Relaxed surfaces of Pd4B (Pm)

Miller indices refer to the conventional cell with roughly a = 5.4 Å, b = 7.7 Å, c = 4.8 Å, beta = 90.2°. A slab's termination, or an adsorbate's site, needn't be the most stable one. Unless it was free, the lattice is the bulk crystal's, which may come from another functional.

A (001) slab (6 B and 24 Pd atoms), relaxed in RPBE with the first 16 atoms held:
30
Lattice="5.5259 0 0 0 7.8076 0 0 0 22.8323" pbc="T T F"
Pd 0.288 0 6.433
Pd 1.787 2.486 6.376
Pd 1.787 5.322 6.376
B 3.246 3.904 6.473
Pd 4.6 2.497 7.035
Pd 4.6 5.311 7.035
Pd 3.07 0 7.183
B 0.649 3.904 7.581
B 4.95 0 8.342
Pd 1.041 1.373 8.802
Pd 2.585 3.904 8.762
Pd 1.041 6.435 8.802
Pd 3.814 1.383 9.525
Pd 3.814 6.425 9.525
Pd 5.343 3.904 9.58
B 3.409 3.904 10.752
Pd 1.802 2.51 11.244
Pd 1.802 5.298 11.244
Pd 0.249 0 11.283
Pd 4.556 2.529 11.941
Pd 4.556 5.279 11.941
Pd 3.055 0 11.982
B 0.695 3.904 12.517
B 4.904 0 13.25
Pd 2.513 3.904 13.634
Pd 1.026 1.385 13.685
Pd 1.026 6.423 13.685
Pd 5.295 3.904 14.344
Pd 3.796 1.401 14.351
Pd 3.796 6.407 14.351

A (001) slab with O added as an adsorbate (6 B, 1 O and 24 Pd atoms), relaxed in RPBE with the first 18 atoms held:
31
Lattice="5.5259 0 0 0 7.8076 0 0 0 22.8323" pbc="T T F"
Pd 3.827 1.397 5.974
Pd 5.315 3.904 5.984
Pd 3.827 6.411 5.974
Pd 1.049 1.379 6.661
Pd 2.529 3.904 6.697
Pd 1.049 6.429 6.661
B 4.929 0 7.101
B 0.703 3.904 7.813
Pd 3.077 0 8.335
Pd 4.567 2.522 8.383
Pd 4.567 5.285 8.383
Pd 0.284 0 9.093
Pd 1.81 2.514 9.085
Pd 1.81 5.294 9.085
B 3.409 3.904 9.58
Pd 3.814 1.383 10.807
Pd 5.343 3.904 10.752
Pd 3.814 6.425 10.807
Pd 1.027 1.386 11.508
Pd 1.024 6.424 11.503
Pd 2.588 3.903 11.55
B 4.942 0.001 11.964
B 0.652 3.895 12.801
Pd 3.075 7.803 13.138
Pd 4.572 2.53 13.293
Pd 4.573 5.279 13.302
Pd 0.285 -0.001 13.851
Pd 1.798 2.504 13.909
Pd 1.798 5.3 13.898
B 3.5 3.917 14.635
O 3.302 3.853 15.883

A (001) slab (6 B and 24 Pd atoms), relaxed in RPBE with the first 18 atoms held:
30
Lattice="5.5259 0 0 0 7.8076 0 0 0 22.8323" pbc="T T F"
Pd 3.827 1.397 5.974
Pd 5.315 3.904 5.984
Pd 3.827 6.411 5.974
Pd 1.049 1.379 6.661
Pd 2.529 3.904 6.697
Pd 1.049 6.429 6.661
B 4.929 0 7.101
B 0.703 3.904 7.813
Pd 3.077 0 8.335
Pd 4.567 2.522 8.383
Pd 4.567 5.285 8.383
Pd 0.284 0 9.093
Pd 1.81 2.514 9.085
Pd 1.81 5.294 9.085
B 3.409 3.904 9.58
Pd 3.814 1.383 10.807
Pd 5.343 3.904 10.752
Pd 3.814 6.425 10.807
Pd 1.029 1.377 11.501
Pd 1.029 6.43 11.501
Pd 2.575 3.904 11.606
B 4.944 0 11.964
B 0.645 3.904 12.759
Pd 3.065 0 13.139
Pd 4.599 2.496 13.305
Pd 4.599 5.311 13.305
Pd 0.285 0 13.871
B 3.239 3.904 13.861
Pd 1.781 2.48 13.958
Pd 1.781 5.327 13.958

A (001) slab with CO added as an adsorbate (6 B, 1 C, 1 O and 24 Pd atoms), relaxed in RPBE with the first 16 atoms held:
32
Lattice="5.5259 0 0 0 7.8076 0 0 0 22.8323" pbc="T T F"
Pd 0.288 0 6.433
Pd 1.787 2.486 6.376
Pd 1.787 5.322 6.376
B 3.246 3.904 6.473
Pd 4.6 2.497 7.035
Pd 4.6 5.311 7.035
Pd 3.07 0 7.183
B 0.649 3.904 7.581
B 4.95 0 8.342
Pd 1.041 1.373 8.802
Pd 2.585 3.904 8.762
Pd 1.041 6.435 8.802
Pd 3.814 1.383 9.525
Pd 3.814 6.425 9.525
Pd 5.343 3.904 9.58
B 3.409 3.904 10.752
Pd 0.288 0.004 11.241
Pd 1.816 2.524 11.259
Pd 1.796 5.294 11.268
Pd 4.566 2.513 11.939
Pd 4.557 5.278 11.933
Pd 3.082 7.785 11.994
B 0.642 3.89 12.496
B 4.936 0.048 13.197
Pd 1.045 1.418 13.669
Pd 2.5 3.902 13.696
Pd 0.924 6.464 13.673
Pd 3.815 1.336 14.353
Pd 5.266 3.881 14.413
Pd 3.652 6.36 14.394
C 3.422 4.588 15.448
O 3.298 4.43 16.616

A (001) slab with CO added as an adsorbate (6 B, 1 C, 1 O and 24 Pd atoms), relaxed in RPBE with the first 16 atoms held:
32
Lattice="5.5259 0 0 0 7.8076 0 0 0 22.8323" pbc="T T F"
Pd 0.288 0 6.433
Pd 1.787 2.486 6.376
Pd 1.787 5.322 6.376
B 3.246 3.904 6.473
Pd 4.6 2.497 7.035
Pd 4.6 5.311 7.035
Pd 3.07 0 7.183
B 0.649 3.904 7.581
B 4.95 0 8.342
Pd 1.041 1.373 8.802
Pd 2.585 3.904 8.762
Pd 1.041 6.435 8.802
Pd 3.814 1.383 9.525
Pd 3.814 6.425 9.525
Pd 5.343 3.904 9.58
B 3.409 3.904 10.752
Pd 1.799 5.297 11.231
Pd 0.301 0.013 11.28
Pd 1.819 2.503 11.257
Pd 4.582 2.505 11.949
Pd 4.546 5.278 11.941
Pd 3.105 0 11.98
B 0.689 3.915 12.515
B 4.905 7.767 13.2
Pd 2.509 3.945 13.615
Pd 1.044 6.438 13.654
Pd 0.972 1.399 13.824
Pd 5.285 3.949 14.343
Pd 3.707 1.474 14.409
Pd 3.816 6.442 14.363
C 2.041 1.457 15.572
O 1.825 1.4 16.724

A (001) slab with CO added as an adsorbate (6 B, 1 C, 1 O and 24 Pd atoms), relaxed in RPBE with the first 16 atoms held:
32
Lattice="5.5259 0 0 0 7.8076 0 0 0 22.8323" pbc="T T F"
Pd 0.288 0 6.433
Pd 1.787 2.486 6.376
Pd 1.787 5.322 6.376
B 3.246 3.904 6.473
Pd 4.6 2.497 7.035
Pd 4.6 5.311 7.035
Pd 3.07 0 7.183
B 0.649 3.904 7.581
B 4.95 0 8.342
Pd 1.041 1.373 8.802
Pd 2.585 3.904 8.762
Pd 1.041 6.435 8.802
Pd 3.814 1.383 9.525
Pd 3.814 6.425 9.525
Pd 5.343 3.904 9.58
B 3.409 3.904 10.752
Pd 1.819 5.303 11.232
Pd 0.304 7.802 11.239
Pd 1.796 2.513 11.259
Pd 4.554 2.515 11.945
Pd 4.566 5.283 11.941
Pd 3.112 0.041 12.034
B 0.695 3.93 12.523
B 4.956 7.735 13.182
Pd 2.514 3.929 13.624
Pd 0.92 1.353 13.686
Pd 1.078 6.401 13.663
Pd 5.296 3.903 14.345
Pd 3.856 6.438 14.367
Pd 3.663 1.469 14.451
C 3.282 1.854 16.271
O 3.082 2.019 17.397
